Crystal record: MgZnIn (F-43m)

This crystal was derived from MgAuIn (F-43m; itself a constructed crystal) by replacing Au by Zn.

Method
Structure relaxed by r2SCAN in our DFT code. Relaxed separately: the hybrid HSE06 (our DFT code).

Computing times, on virtual CPUs of a shared AMD EPYC server
Method | k-points | One run
r2SCAN (our DFT code) | 11×11×11 | 19 s on 1 CPU
MS2 (GPAW) | 11×11×11 | not given
HSE06 (our DFT code) | 9×9×9 | 36 s on 4 CPUs
One run is the wall time to compute the 3-atom cell from scratch, at fixed geometry with those k-points, plus any analysis of its bands, orbitals and charges, which differs between methods.

The plasma energy is the unscreened one, from the bands' slopes on the Fermi surface, which was sampled on a fine grid of its own, and not on the k-mesh. It is not the plasmon's energy, which is shifted by transitions between bands. Among metals that have been measured, Drude fits to optical data mostly come within 10% of such values for simple and noble metals. They are up to about 40% lower for transition metals and their compounds, and lower still for strongly correlated ones. The resistivity is only the part that phonons cause in a perfect, ordered crystal, by the Boltzmann equation with harmonic phonons and no thermal expansion. In tests, half of 74 compounds measured 1.1 to 2 times r2SCAN's value, or 1.2 to 2.1 times PBEsol's, in part from their defects. A quarter measured more, carbides often several times as much, and a few about a third less than was computed. HSE06 tends to make a metal's bands too wide and its moments too large, so a GGA is often nearer to measurement.

Structure
The crystal is cubic (F-43m). Its primitive cell in extended XYZ format, in Å:
3
Lattice="0 3.186 3.186 3.186 0 3.186 3.186 3.186 0" pbc="T T T"
Mg 0 0 0
In 3.186 3.186 3.186
Zn 4.779 4.779 4.779

Stability
At 0 K, r2SCAN finds no imaginary vibration in a supercell of 192 atoms.

Properties
Formation energy (eV/atom): r2SCAN gives −0.102, HSE06 gives −0.057
Volume per atom (Å³): r2SCAN gives 21.56, HSE06 gives 22.14
Resistivity from phonons at 300 K (mean over directions), in μΩ cm: r2SCAN gives 6.07
Drude plasma energy (mean over directions), in eV: r2SCAN gives 7.27

It has no band gap in r2SCAN, and the states at the Fermi level are mainly In p. It has none in HSE06 either.